Relaxed structures from a DFT study of the aqueous equilibrium [Ni(H2O)6]²⁺ + CH3O3S⁻ ⇌ [Ni(CH3O3S)(H2O)5]⁺ + H2O; ligand, in any protonation state: methanesulfonate

They can include metastable forms and fragments. Learned potentials proposed many of the starting structures.

A dissolved species (1 C, 13 H, 1 Ni, 8 O and 1 S atoms, charge +1, triplet), relaxed in B3LYP-D4 in a continuum of water:
24
pbc="F F F"
Ni 0.17 0.211 -1.034
O 0.434 0.204 1.037
S -0.394 -0.632 1.954
C 0.18 -0.263 3.582
O -1.81 -0.252 1.872
O -0.17 -2.061 1.704
H -0.406 -0.865 4.288
H 1.245 -0.524 3.639
H 0.029 0.809 3.766
O 2.229 0.035 -1.333
O -0.076 0.333 -3.1
O 0.064 -1.876 -1.068
O 0.417 2.281 -0.975
O -1.908 0.35 -0.839
H 2.598 -0.789 -0.975
H 2.742 0.747 -0.916
H 0.636 -0.096 -3.603
H -0.899 -0.067 -3.425
H -0.707 -2.217 -1.549
H -0.025 -2.214 -0.148
H 0.008 2.745 -1.723
H 0.036 2.687 -0.179
H -2.14 0.228 0.11
H -2.253 1.224 -1.084

A dissolved species (1 C, 11 H, 1 Ni, 7 O and 1 S atoms, charge +1, triplet), relaxed in B3LYP-D4 in a continuum of water:
21
pbc="F F F"
Ni -0.547 -0.418 -0.217
O 0.379 1.466 -0.665
S 0.522 1.871 0.767
C 2.249 1.93 1.129
O -0.063 0.738 1.543
O -0.052 3.165 1.076
H 2.685 0.953 0.891
H 2.697 2.721 0.513
H 2.364 2.162 2.196
O 1.318 -1.333 -0.129
O -1.426 -2.039 0.707
O -2.414 0.493 -0.295
O -0.803 -1.12 -2.138
H -2.493 1.19 -0.967
H -1.729 -1.257 -2.399
H -1.332 -2.875 0.221
H 1.278 -2.301 -0.205
H 1.94 -1.046 -0.818
H -3.144 -0.123 -0.475
H -0.35 -1.958 -2.332
H -1.08 -2.218 1.597

A dissolved species (1 C, 13 H, 1 Ni, 8 O and 1 S atoms, charge +1, triplet), relaxed in B3LYP-D4 in a continuum of water:
24
pbc="F F F"
Ni 0.098 0.239 -1.035
O 0.377 0.204 1.034
S -0.432 -0.659 1.944
C 0.147 -0.303 3.573
O -1.854 -0.3 1.876
O -0.187 -2.08 1.672
H -0.43 -0.92 4.275
H 1.214 -0.553 3.622
H -0.015 0.764 3.771
O 2.156 0.071 -1.346
O -0.158 0.385 -3.098
O -0.013 -1.847 -1.102
O 0.267 2.316 -0.957
O -1.978 0.379 -0.817
H 2.506 -0.8 -1.093
H 2.679 0.713 -0.839
H 0.532 -0.069 -3.609
H -0.998 0.018 -3.419
H -0.796 -2.18 -1.57
H -0.079 -2.202 -0.187
H 0.672 2.636 -0.133
H 0.799 2.7 -1.673
H -2.2 0.222 0.129
H -2.308 1.269 -1.02

A dissolved species (1 C, 13 H, 1 Ni, 8 O and 1 S atoms, charge +1, triplet), relaxed in B3LYP-D4 in a continuum of water:
24
pbc="F F F"
Ni 0.717 0.667 -0.409
O -0.811 -0.739 -0.214
S -1.253 -1.283 1.104
C -2.554 -2.417 0.736
O -0.167 -2.031 1.75
O -1.8 -0.218 1.953
H -2.153 -3.204 0.085
H -2.907 -2.841 1.686
H -3.36 -1.866 0.234
O 1.939 -0.434 0.883
O -0.438 1.789 -1.743
O -0.087 1.823 1.134
O 1.457 -0.451 -2.011
O 2.269 2.043 -0.602
H -0.878 1.251 -2.421
H 3.112 1.65 -0.885
H -0.76 1.291 1.616
H 1.583 0.056 -2.83
H 1.391 -1.112 1.342
H 0.565 2.091 1.801
H 2.332 0.104 1.589
H 0.87 -1.187 -2.252
H -1.152 2.273 -1.297
H 2.084 2.744 -1.248

A dissolved species with 12 outer waters (1 C, 37 H, 1 Ni, 20 O and 1 S atoms, charge +1, triplet), relaxed in B3LYP-D4 in a continuum of water:
60
pbc="F F F"
Ni -0.281 -0.041 -0.08
O -0.095 0.047 2.018
S -0.523 -0.777 3.168
C 0.956 -1.311 3.973
O -1.295 0.011 4.13
O -1.228 -1.997 2.727
H 0.672 -1.939 4.828
H 1.553 -1.883 3.251
H 1.504 -0.422 4.309
O 1.801 -0.308 -0.145
O -0.353 -0.126 -2.179
O -0.589 -2.114 0.045
O -0.067 2.022 -0.128
O -2.353 0.303 0.037
H 2.003 -1.257 -0.352
H 2.263 0.227 -0.842
H 0.202 -0.839 -2.595
H -1.278 -0.26 -2.495
H -1.379 -2.415 -0.483
H -0.824 -2.298 0.981
H 0.473 2.41 0.606
H 0.293 2.357 -0.974
H -2.854 -0.404 0.513
H -2.562 1.149 0.522
O 3.547 -0.693 -3.983
H 3.566 -0.259 -4.849
H 3.472 0.042 -3.326
O -2.98 2.529 1.4
H -2.307 2.669 2.117
H -2.921 3.318 0.84
O 3.013 0.841 2.075
H 2.621 0.354 1.312
H 3.917 1.056 1.8
O 0.743 2.299 -2.76
H 0.455 2.808 -3.532
H 0.26 1.438 -2.782
O -1.148 2.773 3.413
H -0.266 2.839 2.982
H -1.188 1.855 3.751
O -3.631 -1.758 1.329
H -4.436 -1.592 1.842
H -2.917 -1.916 1.983
O 1.288 2.934 2.029
H 1.984 2.231 2.12
H 1.761 3.779 1.99
O 3.079 1.175 -2.037
H 3.757 1.786 -1.71
H 2.336 1.737 -2.372
O -2.884 -2.846 -1.165
H -3.356 -2.601 -0.341
H -3.056 -2.093 -1.769
O -3.031 -0.379 -2.504
H -3.634 0.122 -3.072
H -3.022 0.068 -1.625
O 1.266 -1.979 -3.312
H 0.916 -2.514 -4.04
H 2.082 -1.532 -3.663
O 1.911 -2.954 -0.797
H 1.764 -2.762 -1.751
H 1.001 -2.91 -0.429
